Relaxed structures from a DFT study of these cases:
- Sn on Zn's site near the interface of amorphous Al2O3 on amorphous InGaZn4O7
- Sn on Zn's site with added H near the interface of amorphous Al2O3 on amorphous InGaZn4O7

They can include metastable forms and reference structures, such as a clean host or a free molecule. Learned potentials proposed many of the starting structures, and made any amorphous part.

A periodic cell (Al52Ga11In11O155SnZn43, charge +2), relaxed in r2SCAN:
273
Lattice="11 0 0 0 11 0 0 0 25.5228" pbc="T T T"
O 2.177 0.33 0.013
Zn 3.566 4.403 0.046
Al 3.616 1.363 0.056
Zn 0.546 1.332 0.196
O 5.525 3.921 0.176
O 8.547 7.75 0.179
Al 10.675 4.583 0.356
Zn 2.242 6.967 0.381
Zn 10.506 7.907 0.416
Zn 5.084 8.646 0.39
Ga 6.64 0.504 0.514
O 6.991 9.733 0.597
In 7.543 5.814 0.659
O 3.206 8.844 0.8
Zn 8.619 2.317 1.409
O 2.986 5.596 1.449
O 6.015 7.198 1.438
O 3.943 1.893 1.715
O 10.418 1.559 1.836
O 6.872 1.373 2.124
O 7.759 3.991 2.068
O 0.875 7.597 2.076
In 7.742 8.45 2.13
O 10.843 4.471 2.153
In 5.704 3.195 2.264
Zn 4.461 6.515 2.37
Zn 1.351 5.697 2.584
O 8.725 6.618 2.599
Zn 2.353 8.882 2.631
Zn 10.694 10.897 2.793
Ga 3.043 0.945 3.043
O 9.53 9.362 2.983
O 1.661 10.672 3.049
Zn 0.339 2.773 3.161
O 4.888 4.875 3.317
Zn 10.467 7.653 3.479
In 8.96 4.809 3.632
O 3.794 7.89 3.623
O 6.948 9.563 3.682
Zn 6.323 0.59 3.824
O 2.152 2.407 3.845
O 4.406 10.966 3.797
O 5.44 2.49 4.402
Zn 5.232 8.971 4.429
O 1.952 5.431 4.453
In 3.458 3.835 4.63
Ga 8.652 9.992 4.633
O 10.215 3.356 4.722
O 10.29 0.151 4.811
Zn 5.742 5.774 4.817
O 0.951 8.355 4.797
O 9.964 6.305 5.068
Zn 2.623 7.26 5.069
Zn 1.066 10.304 5.13
O 7.562 5.008 5.253
O 7.657 0.425 5.36
O 6.366 7.387 5.586
Zn 4.319 0.593 5.652
In 0.391 4.81 5.764
Zn 9.413 1.577 5.874
Ga 8.142 6.837 5.902
O 8.918 8.644 5.88
O 2.459 0.265 6.139
O 4.65 4.673 6.085
In 6.443 3.26 6.157
O 4.978 9.756 6.209
In 10.801 7.934 6.54
O 1.84 3.564 6.713
Zn 1.445 1.669 6.813
O 3.278 7.663 6.837
Zn 6.598 10.782 6.878
O 5.397 1.465 7.063
O 8.208 2.491 7.107
Zn 5.34 8.116 7.218
Zn 2.91 9.598 7.304
O 0.591 6.157 7.444
O 0.856 9.443 7.432
O 10.718 1.479 7.577
O 8.71 6.802 7.731
Zn 4.686 5.129 7.96
O 6.248 4.028 8.216
Zn 2.352 6.769 8.237
O 6.709 9.627 8.415
Zn 9.706 2.874 8.493
Zn 0.038 10.786 8.517
Zn 4.197 1.155 8.556
Ga 1.989 3.776 8.567
O 5.604 6.757 8.559
Zn 6.985 2.305 8.708
Zn 7.31 5.594 8.823
Zn 10.274 5.723 8.935
O 3.861 10.264 8.901
In 8.286 8.456 9.008
O 2.618 2.127 9.076
O 3.153 5.062 9.158
O 8.827 4.469 9.332
O 0.411 3.988 9.452
O 9.474 10.068 9.572
O 5.673 1.416 9.91
O 2.478 7.565 9.941
O 8.564 2.029 10.02
Zn 5.684 10.23 10.058
O 1.113 10.8 10.165
O 10.492 7.11 10.284
O 7.556 7.087 10.412
Zn 5.561 7.306 10.406
In 2.846 9.529 10.614
Ga 8.561 0.326 10.687
In 1.932 1.526 10.953
Ga 8.479 3.665 11.051
Zn 3.508 5.245 11.148
Ga 1.123 7.195 11.1
Ga 5.489 2.51 11.317
O 4.78 8.861 11.265
Zn 10.709 9.762 11.254
O 6.681 3.911 11.365
Zn 0.417 4.386 11.39
O 7.136 10.466 11.357
O 3.443 0.301 11.706
Zn 9.006 6.948 11.7
O 3.928 3.377 11.848
O 9.609 4.911 11.864
O 9.821 0.317 12.017
O 4.997 6.171 11.992
O 1.212 8.774 12.033
O 1.733 5.718 12.105
O 0.67 2.614 12.159
O 9.396 8.644 12.642
Zn 6.563 5.334 12.73
O 8.455 2.552 12.885
Ga 10.135 1.801 13.015
Zn 4.785 7.883 12.998
Zn 7.758 9.651 12.981
O 5.542 1.647 13.175
Al 4.028 0.444 13.318
O 8.017 6.237 13.639
Zn 0.03 8.618 13.673
Zn 9.691 5.292 13.802
Sn 4.251 3.253 13.913
O 3.055 7.525 13.897
O 3.021 1.66 14.034
Al 1.995 6.103 14.04
Ga 7.163 2.238 14.134
O 6.422 8.451 14.079
Zn 1.348 2.7 14.217
O 0.24 6.712 14.234
O 6.151 4.022 14.343
O 2.679 4.42 14.262
O 4.227 10.004 14.335
O 0.057 1.206 14.425
O 10.603 3.812 14.464
O 7.213 10.832 14.563
O 1.263 9.65 14.82
Al 7.632 7.399 14.947
Al 2.869 8.911 14.962
Al 5.828 9.854 15.248
Al 0.331 10.97 15.569
O 7.822 1.941 15.823
O 9.127 7.787 15.842
Al 8.135 0.219 16.03
O 4.332 3.041 15.965
Al 6.015 4.936 16.029
O 4.351 5.557 16.027
O 1.834 6.007 15.991
O 9.678 10.39 15.967
Al 0.188 6.76 16.062
Al 10.75 3.823 16.19
Al 2.901 4.396 16.217
O 6.723 6.544 16.151
O 1.461 3.226 16.297
O 5.314 0.186 16.552
O 3.214 8.399 16.599
O 10.169 5.462 16.684
O 6.508 9.017 16.682
O 7.446 4.272 16.942
Al 9.734 8.955 17.006
O 0.872 0.534 17.059
Al 4.776 1.777 17.12
O 0.364 8.237 17.074
O 9.819 2.92 17.305
Al 3.514 6.473 17.413
Al 1.572 1.978 17.594
Al 7.94 2.602 17.555
Al 8.639 5.396 17.631
O 7.727 0.115 17.766
Al 6.421 7.528 17.774
Al 1.952 8.663 17.86
O 3.25 1.539 17.975
O 3.066 4.701 17.966
Al 6.095 10.31 18.001
O 6.097 2.477 18.126
O 5.042 6.559 18.393
O 7.786 6.651 18.529
O 2.428 7.187 18.631
O 9.451 9.461 18.679
O 2.25 10.055 18.852
O 1.059 2.947 18.965
O 5.904 8.854 19.034
O 8.725 1.964 19.15
Al 10.168 3.097 19.174
O 9.157 4.613 19.17
O 5.124 0.219 19.331
Al 8.933 0.191 19.274
Al 3.349 0.364 19.298
Al 2.495 4.192 19.543
Al 5.72 3.129 19.719
O 6.44 4.726 20.045
O 3.93 3.104 20.124
O 1.108 5.313 20.08
Al 5.171 5.96 20.06
O 0.716 8.432 20.124
Al 9.985 8.539 20.079
Al 8.137 5.668 20.195
O 10.668 0.29 20.259
Al 2.004 6.974 20.342
Al 1.179 10.163 20.433
O 9.288 7.041 20.477
O 3.556 5.588 20.63
Al 5.014 8.666 20.569
O 7.752 10.802 20.572
O 2.439 0.442 20.809
Al 6.122 0.378 20.916
O 10.509 3.051 20.993
O 3.288 8.352 20.98
O 5.928 2.111 21.147
O 5.851 7.184 21.163
Al 0.545 4.396 21.45
Al 10.743 1.442 21.7
O 9.538 9.217 21.669
O 5.274 10.005 21.656
Al 4.278 2.641 21.863
O 2.164 3.79 22.046
O 8.356 5.577 22.049
O 1.817 6.658 22.149
Al 9.023 7.321 22.213
Al 8.399 10.488 22.25
O 0.944 10.088 22.363
O 9.229 1.131 22.539
Al 3.276 5.351 22.516
Al 2.349 0.333 22.601
O 3.972 1.155 22.773
O 4.706 4.103 22.818
Al 2.958 8.086 22.759
O 6.819 0.345 22.977
O 1.07 1.628 22.959
O 10.769 4.846 22.988
O 7.616 7.977 22.997
O 4.205 6.847 23.147
Al 5.965 7.241 23.079
O 10.427 7.515 23.303
O 7.543 3.396 23.4
Al 8.944 4.597 23.356
Al 10.61 9.335 23.389
Al 5.054 10.574 23.398
O 3.246 9.861 23.503
Al 7.89 1.677 23.553
Al 0.81 6.371 23.676
Al 1.647 3.277 23.785
O 8.95 9.961 23.921
Al 6.034 4.239 24
O 2.277 5.105 24.099
O 5.742 8.885 24.103
O 6.529 5.904 24.203
O 1.933 7.876 24.244
Al 7.688 8.896 24.57
O 3.034 2.748 24.754
Al 2.118 9.579 25.035
O 5.043 0.426 25.095
O 0.398 3.168 25.12
O 9.062 4.732 25.143
O 0.293 9.56 25.101
O 8.004 1.484 25.278
O 0.335 6.149 25.441

A periodic cell (Al52Ga11In11O155SnZn43, charge +1, net moment 1 μB), relaxed in r2SCAN:
273
Lattice="11 0 0 0 11 0 0 0 25.5228" pbc="T T T"
Al 3.611 1.354 0.027
Zn 3.538 4.386 0.037
Zn 0.555 1.345 0.181
O 5.486 3.877 0.163
O 8.554 7.757 0.183
Al 10.677 4.575 0.343
Zn 2.233 6.962 0.369
Zn 10.507 7.889 0.445
Zn 5.085 8.638 0.392
Ga 6.628 0.498 0.52
O 6.995 9.728 0.592
In 7.559 5.822 0.683
O 3.196 8.839 0.777
Zn 8.6 2.314 1.407
O 2.978 5.597 1.433
O 6.001 7.209 1.446
O 3.92 1.873 1.693
O 10.415 1.563 1.806
O 6.85 1.369 2.121
O 7.747 3.987 2.054
O 10.849 4.456 2.136
O 0.871 7.59 2.11
In 7.739 8.454 2.143
In 5.69 3.206 2.261
Zn 4.442 6.526 2.381
Zn 1.352 5.676 2.592
O 8.683 6.592 2.567
Zn 2.367 8.884 2.603
Zn 10.647 10.897 2.742
Ga 3.047 0.958 3.047
O 9.536 9.341 3.01
O 1.652 10.68 2.986
Zn 0.328 2.766 3.173
O 4.848 4.88 3.308
Zn 10.486 7.656 3.532
In 8.953 4.802 3.631
O 3.79 7.92 3.634
O 6.964 9.605 3.679
Zn 6.293 0.652 3.864
O 2.141 2.388 3.875
O 4.378 10.979 3.854
O 5.467 2.536 4.375
Zn 5.271 8.975 4.432
O 1.942 5.44 4.468
O 10.214 3.362 4.731
In 3.449 3.828 4.676
Ga 8.646 10.023 4.655
O 10.283 0.189 4.783
Zn 5.761 5.747 4.78
O 0.939 8.415 4.876
O 9.937 6.351 5.048
Zn 1.073 10.366 4.97
Zn 2.594 7.27 5.063
O 7.674 0.492 5.349
O 7.565 4.999 5.252
O 6.369 7.375 5.541
Zn 4.237 0.47 5.738
In 0.382 4.828 5.798
Zn 9.405 1.619 5.883
Ga 8.152 6.839 5.889
O 8.893 8.703 5.958
O 4.649 4.721 6.099
O 2.359 0.168 6.186
In 6.42 3.274 6.178
O 5.136 9.749 6.242
In 10.802 8.034 6.615
O 1.853 3.528 6.739
Zn 1.376 1.659 6.767
O 3.214 7.712 6.841
Zn 6.63 10.908 6.899
O 5.287 1.507 7.021
O 8.213 2.529 7.135
Zn 5.219 8.036 7.113
O 0.586 6.216 7.423
Zn 2.719 9.573 7.408
O 10.699 1.441 7.636
O 8.67 6.789 7.733
O 0.784 9.358 7.838
Zn 4.68 5.195 7.983
O 6.249 4.115 8.22
Zn 2.316 6.793 8.284
Zn 4.152 1.272 8.582
Zn 9.76 2.873 8.574
Ga 1.999 3.73 8.613
O 5.562 6.883 8.601
O 6.978 10.039 8.581
Zn 7.091 2.442 8.752
Zn 0.062 10.888 8.764
Zn 7.298 5.657 8.877
Zn 10.254 5.719 8.89
In 8.338 8.527 8.904
O 3.819 10.29 8.866
O 3.123 5.097 9.147
O 2.63 2.164 9.292
O 0.381 4.048 9.396
O 8.796 4.46 9.384
O 5.759 1.497 9.823
O 9.431 10.089 9.789
Zn 5.571 10.327 9.842
O 2.591 7.622 9.987
O 8.576 2.002 10.138
O 10.551 7.104 10.224
O 7.563 7.225 10.37
Zn 5.58 7.445 10.469
O 1.108 10.988 10.458
In 2.785 9.634 10.636
Ga 8.305 0.286 10.741
Ga 8.49 3.696 11.128
Zn 3.519 5.272 11.134
Ga 1.164 7.207 11.068
In 2.17 1.637 11.344
Ga 5.511 2.546 11.267
O 6.678 3.969 11.343
Zn 0.375 4.413 11.354
Zn 10.679 9.85 11.385
O 3.847 0.363 11.46
O 4.79 9.017 11.471
Zn 9.044 6.957 11.594
O 6.792 10.612 11.65
O 3.936 3.394 11.761
O 9.596 5.023 11.882
O 0.376 2.591 11.994
O 5.022 6.215 11.951
O 1.192 8.777 12.014
O 1.741 5.721 12.098
O 9.425 0.135 12.246
Al 5.093 10.675 12.48
O 9.414 8.508 12.718
Zn 6.511 5.288 12.785
Ga 10.023 1.716 12.934
O 8.46 2.687 12.92
O 5.639 1.641 13.076
Zn 4.832 7.761 13.136
Zn 7.972 9.701 13.128
O 2.587 1.718 13.486
Zn 0.079 8.553 13.7
Sn 4.104 2.935 13.81
Zn 9.688 5.39 13.819
O 7.938 6.139 13.764
O 3.054 7.588 13.903
Ga 7.139 2.343 14.135
Zn 1.161 2.804 14.148
Al 2.084 6.101 14.056
O 6.446 8.415 14.099
O 4.408 10.041 14.08
O 2.779 4.432 14.257
O 0.351 6.715 14.34
O 6.056 3.944 14.376
O 10.827 1.326 14.479
O 10.676 4.01 14.539
O 1.246 9.796 14.643
O 7.207 10.77 14.603
Al 2.903 9.156 14.76
Al 7.612 7.381 14.996
Al 5.791 9.823 15.274
Al 0.3 0.031 15.496
O 7.804 1.924 15.811
O 4.102 2.735 15.824
O 9.073 7.764 15.912
O 9.684 10.374 15.948
Al 8.138 0.205 16.027
Al 6.108 4.91 15.988
O 2.019 5.997 16.077
Al 10.779 3.858 16.246
Al 2.951 4.244 16.17
O 4.427 5.33 16.162
O 6.656 6.549 16.18
Al 0.382 6.719 16.153
O 1.447 3.197 16.306
O 3.257 8.845 16.421
O 5.309 0.132 16.562
O 6.48 8.976 16.702
O 10.297 5.503 16.825
O 7.548 4.293 16.899
O 0.898 0.507 17
O 0.448 8.279 17.009
Al 9.787 8.941 16.982
Al 4.74 1.7 17.094
O 9.826 2.921 17.309
Al 7.957 2.613 17.515
Al 3.519 6.195 17.521
Al 1.572 1.942 17.595
Al 8.705 5.422 17.662
Al 2.086 8.754 17.705
O 7.73 0.07 17.762
Al 6.396 7.49 17.784
O 3.245 1.51 18.016
O 6.062 2.512 18.041
O 3.048 4.517 18.004
Al 6.096 10.262 17.993
O 5.034 6.506 18.442
O 2.484 7.237 18.522
O 7.768 6.619 18.556
O 9.493 9.434 18.666
O 2.247 10.038 18.871
O 1.038 2.874 18.993
O 5.904 8.819 19.049
O 8.707 1.938 19.123
Al 8.936 0.16 19.25
Al 10.154 3.066 19.177
O 9.156 4.59 19.194
O 5.144 0.204 19.326
Al 3.361 0.332 19.319
Al 2.476 4.093 19.615
Al 5.718 3.086 19.679
O 1.106 5.317 20.02
O 6.441 4.672 20.053
Al 5.187 5.91 20.097
Al 9.997 8.506 20.073
O 3.946 3.042 20.163
Al 8.123 5.644 20.203
O 0.724 8.399 20.153
O 10.672 0.281 20.256
Al 2.008 6.985 20.272
Al 1.181 10.138 20.427
O 9.303 7.005 20.479
O 3.553 5.55 20.608
Al 5.027 8.622 20.572
O 7.772 10.77 20.561
O 2.45 0.405 20.825
Al 6.143 0.335 20.903
O 10.482 3.06 20.997
O 3.302 8.314 20.953
O 5.983 2.076 21.117
O 5.868 7.144 21.179
Al 0.494 4.447 21.414
O 5.288 9.97 21.648
Al 10.745 1.446 21.685
O 9.535 9.191 21.658
Al 4.372 2.591 21.87
O 2.107 3.818 21.983
O 8.323 5.572 22.053
O 1.811 6.642 22.111
Al 9.019 7.312 22.21
Al 8.417 10.477 22.24
O 0.94 10.075 22.376
O 9.233 1.125 22.533
Al 3.254 5.33 22.485
Al 2.353 0.316 22.606
Al 2.954 8.056 22.731
O 3.999 1.125 22.77
O 4.706 4.077 22.809
O 1.081 1.626 22.927
O 6.827 0.323 22.964
O 10.739 4.868 22.966
O 7.617 7.96 23.01
O 4.201 6.819 23.128
Al 5.966 7.218 23.094
O 10.422 7.505 23.298
O 7.532 3.382 23.404
Al 8.925 4.595 23.357
Al 10.613 9.315 23.396
Al 5.061 10.542 23.39
Al 7.89 1.662 23.549
O 3.253 9.831 23.477
Al 1.638 3.27 23.738
Al 0.805 6.364 23.657
O 8.958 9.953 23.912
Al 6.022 4.225 24.013
O 2.264 5.084 24.066
O 5.739 8.865 24.102
O 6.519 5.887 24.226
O 1.934 7.854 24.219
Al 7.695 8.892 24.572
O 3.02 2.735 24.72
Al 2.115 9.561 25.004
O 5.038 0.403 25.086
O 0.39 3.169 25.077
O 9.061 4.732 25.137
O 0.294 9.526 25.108
O 7.996 1.469 25.273
O 0.342 6.144 25.433
O 2.169 0.323 25.458

A periodic cell (Al52Ga11In11O155SnZn43), relaxed in r2SCAN:
273
Lattice="11 0 0 0 11 0 0 0 25.5228" pbc="T T T"
Al 3.623 1.372 0.051
Zn 3.557 4.405 0.066
Zn 0.545 1.332 0.224
O 5.512 3.903 0.187
O 8.561 7.761 0.191
Al 10.682 4.582 0.367
Zn 2.233 6.997 0.423
Zn 5.085 8.652 0.401
Ga 6.647 0.513 0.524
Zn 10.513 7.915 0.466
O 7.005 9.743 0.596
In 7.561 5.818 0.689
O 3.209 8.864 0.816
Zn 8.613 2.319 1.442
O 6.003 7.202 1.439
O 2.977 5.604 1.456
O 3.939 1.893 1.707
O 10.408 1.555 1.842
O 6.87 1.377 2.13
O 7.745 3.991 2.082
O 0.863 7.604 2.092
In 7.735 8.448 2.135
O 10.838 4.47 2.154
In 5.684 3.199 2.287
Zn 4.454 6.517 2.39
Zn 1.336 5.697 2.596
O 8.695 6.6 2.582
Zn 2.345 8.9 2.66
Zn 10.707 10.888 2.808
Ga 3.024 0.949 3.036
O 9.522 9.358 2.954
O 1.651 10.681 3.01
Zn 0.32 2.773 3.172
O 4.858 4.879 3.336
Zn 10.457 7.667 3.534
O 3.77 7.891 3.628
In 8.926 4.816 3.664
O 6.925 9.568 3.661
Zn 6.3 0.602 3.834
O 2.145 2.429 3.797
O 4.393 10.965 3.766
O 5.447 2.497 4.381
Zn 5.226 8.954 4.435
O 1.927 5.442 4.452
Ga 8.629 10 4.609
O 10.177 3.346 4.708
In 3.409 3.835 4.673
O 10.258 0.147 4.791
Zn 5.71 5.767 4.849
O 0.899 8.335 4.829
O 9.94 6.274 5.064
Zn 2.582 7.271 5.08
O 7.639 0.421 5.347
O 7.535 5.02 5.285
Zn 0.973 10.277 5.261
Zn 4.285 0.573 5.625
O 6.336 7.395 5.58
In 0.36 4.8 5.763
O 8.912 8.613 5.785
Zn 9.415 1.579 5.883
Ga 8.102 6.852 5.949
O 2.44 0.26 6.111
O 4.634 4.655 6.098
In 6.43 3.243 6.168
O 4.955 9.758 6.188
O 1.84 3.572 6.641
In 10.728 7.906 6.611
O 3.267 7.667 6.828
Zn 6.584 10.786 6.874
O 5.374 1.457 6.996
Zn 1.515 1.643 6.972
O 8.189 2.473 7.106
Zn 5.366 8.149 7.245
O 0.814 9.49 7.34
Zn 2.909 9.592 7.29
O 10.698 1.489 7.535
O 0.561 6.131 7.454
O 8.739 6.892 7.764
Zn 4.681 5.106 7.982
O 6.24 4.013 8.212
Zn 2.345 6.75 8.216
O 6.68 9.549 8.343
Zn 4.207 1.15 8.516
Zn 9.699 2.851 8.517
Ga 1.974 3.799 8.508
O 5.607 6.738 8.531
Zn 0.05 10.811 8.511
Zn 6.99 2.309 8.736
O 2.54 2.07 8.846
Zn 7.298 5.581 8.886
O 3.84 10.261 8.882
Zn 10.218 5.685 8.959
O 3.121 5.068 9.127
In 8.236 8.507 9.215
O 0.397 3.948 9.408
O 8.781 4.412 9.353
O 9.559 10.066 9.556
O 5.695 1.303 9.825
O 2.389 7.622 9.871
O 8.541 1.969 10.023
Zn 5.678 10.218 10.039
O 1.12 10.897 10.125
O 10.477 7.001 10.348
Zn 5.481 7.286 10.365
O 7.518 6.997 10.455
In 2.804 9.54 10.597
Ga 8.634 0.287 10.718
In 2.044 1.631 10.907
Ga 8.392 3.55 11.122
Ga 1.131 7.159 11.103
O 7.338 10.082 11.105
Zn 3.522 4.999 11.191
Ga 5.418 2.305 11.343
O 4.763 8.861 11.253
Zn 10.805 9.899 11.321
O 6.576 3.788 11.364
Zn 0.382 4.35 11.362
O 3.72 3.062 11.469
Zn 9.01 6.931 11.752
O 3.15 0.166 11.853
O 9.566 4.782 11.861
O 4.935 6.132 11.87
O 1.212 8.749 12.014
O 9.842 0.394 12.082
O 1.748 5.654 12.073
O 0.739 2.632 12.175
O 9.417 8.687 12.611
O 5.661 0.947 12.666
Zn 6.54 5.345 12.662
O 8.393 2.446 12.925
Zn 7.709 9.56 12.93
Zn 4.744 7.809 12.967
Ga 10.18 1.925 13.121
Al 4.071 0.345 13.28
O 8.097 6.294 13.561
Zn 0.031 8.598 13.644
Zn 9.656 5.199 13.781
O 3.037 7.455 13.889
Ga 6.997 1.801 14.009
Al 2.003 5.998 13.984
Zn 1.632 2.625 14.133
Sn 4.664 3.217 14.124
O 0.21 6.677 14.124
O 6.436 8.411 14.096
O 3.329 1.625 14.21
O 2.895 4.362 14.239
O 0.265 1.185 14.366
O 10.598 3.706 14.392
O 6.006 4.75 14.388
O 4.223 9.908 14.361
O 7.233 10.797 14.579
Al 7.668 7.353 14.929
O 1.258 9.571 14.853
Al 2.869 8.832 14.967
Al 5.805 9.818 15.255
Al 0.4 10.971 15.548
O 7.864 1.902 15.828
O 9.173 7.837 15.795
O 1.699 5.889 15.864
Al 0.115 6.761 15.951
O 9.735 10.426 15.984
Al 8.171 0.214 16.064
Al 10.821 3.839 16.11
Al 5.953 5.064 16.108
O 4.315 5.781 16.142
O 4.533 3.278 16.185
Al 2.942 4.503 16.2
O 1.541 3.239 16.252
O 6.895 6.572 16.293
O 5.343 0.223 16.554
O 10.089 5.459 16.569
O 3.188 8.374 16.63
O 6.385 8.993 16.719
O 0.938 0.534 17.047
O 7.388 4.273 16.997
Al 9.785 8.971 16.994
O 0.367 8.173 17.081
Al 4.854 1.824 17.151
O 9.898 2.954 17.258
Al 1.624 2.003 17.541
Al 7.989 2.633 17.492
Al 8.589 5.429 17.58
Al 3.584 6.535 17.558
O 7.748 10.99 17.782
Al 6.48 7.556 17.856
Al 1.929 8.661 17.859
O 3.296 1.559 17.965
O 3.037 4.782 17.986
Al 6.079 10.304 17.999
O 6.187 2.4 18.21
O 5.104 6.593 18.514
O 7.835 6.668 18.62
O 2.449 7.237 18.698
O 9.514 9.438 18.689
O 1.112 2.947 18.945
O 2.228 10.057 18.86
O 8.805 1.928 19.064
Al 10.215 3.101 19.107
O 9.187 4.608 19.119
O 5.986 8.878 19.11
O 5.1 0.191 19.34
Al 8.948 0.166 19.254
Al 3.333 0.369 19.277
Al 2.508 4.194 19.535
Al 5.771 3.125 19.744
O 3.965 3.128 20.125
O 6.488 4.714 20.098
O 1.139 5.319 20.104
Al 10.017 8.514 20.095
Al 8.213 5.649 20.192
Al 5.224 5.945 20.154
O 0.743 8.434 20.183
O 10.682 0.276 20.282
Al 2.022 6.985 20.388
Al 1.188 10.167 20.449
O 9.396 6.99 20.52
Al 5.046 8.664 20.605
O 7.773 10.836 20.581
O 3.588 5.6 20.677
O 2.454 0.441 20.817
Al 6.122 0.369 20.884
O 10.529 3.053 20.954
O 3.322 8.356 21.024
O 5.931 2.094 21.171
O 5.875 7.192 21.234
Al 0.558 4.387 21.451
Al 10.747 1.455 21.686
O 9.522 9.202 21.67
O 5.303 10.016 21.678
Al 4.279 2.645 21.867
O 2.182 3.784 22.055
O 8.367 5.572 22.062
O 1.837 6.662 22.181
Al 9.043 7.316 22.232
Al 8.417 10.505 22.253
O 0.954 10.091 22.391
O 9.241 1.151 22.547
Al 3.287 5.349 22.541
Al 2.355 0.338 22.612
O 3.973 1.163 22.788
O 4.72 4.1 22.833
Al 2.986 8.085 22.795
O 1.071 1.638 22.949
O 6.846 0.337 23.018
O 10.78 4.83 22.993
O 7.643 7.956 23.041
Al 5.983 7.237 23.125
O 4.219 6.837 23.198
O 10.447 7.517 23.317
O 7.549 3.393 23.417
Al 8.949 4.596 23.371
Al 10.626 9.332 23.412
Al 5.075 10.583 23.408
O 3.264 9.862 23.517
Al 7.904 1.678 23.574
Al 0.825 6.371 23.698
Al 1.645 3.276 23.79
O 8.974 9.969 23.924
Al 6.038 4.231 24.025
O 2.274 5.1 24.111
O 5.754 8.885 24.115
O 6.544 5.891 24.235
O 1.946 7.88 24.269
Al 7.71 8.908 24.583
O 3.036 2.756 24.754
Al 2.126 9.588 25.046
O 5.051 0.431 25.102
O 0.402 3.165 25.128
O 0.302 9.559 25.124
O 9.07 4.732 25.153
O 8.021 1.491 25.297
O 2.178 0.346 25.507
O 0.337 6.151 25.454
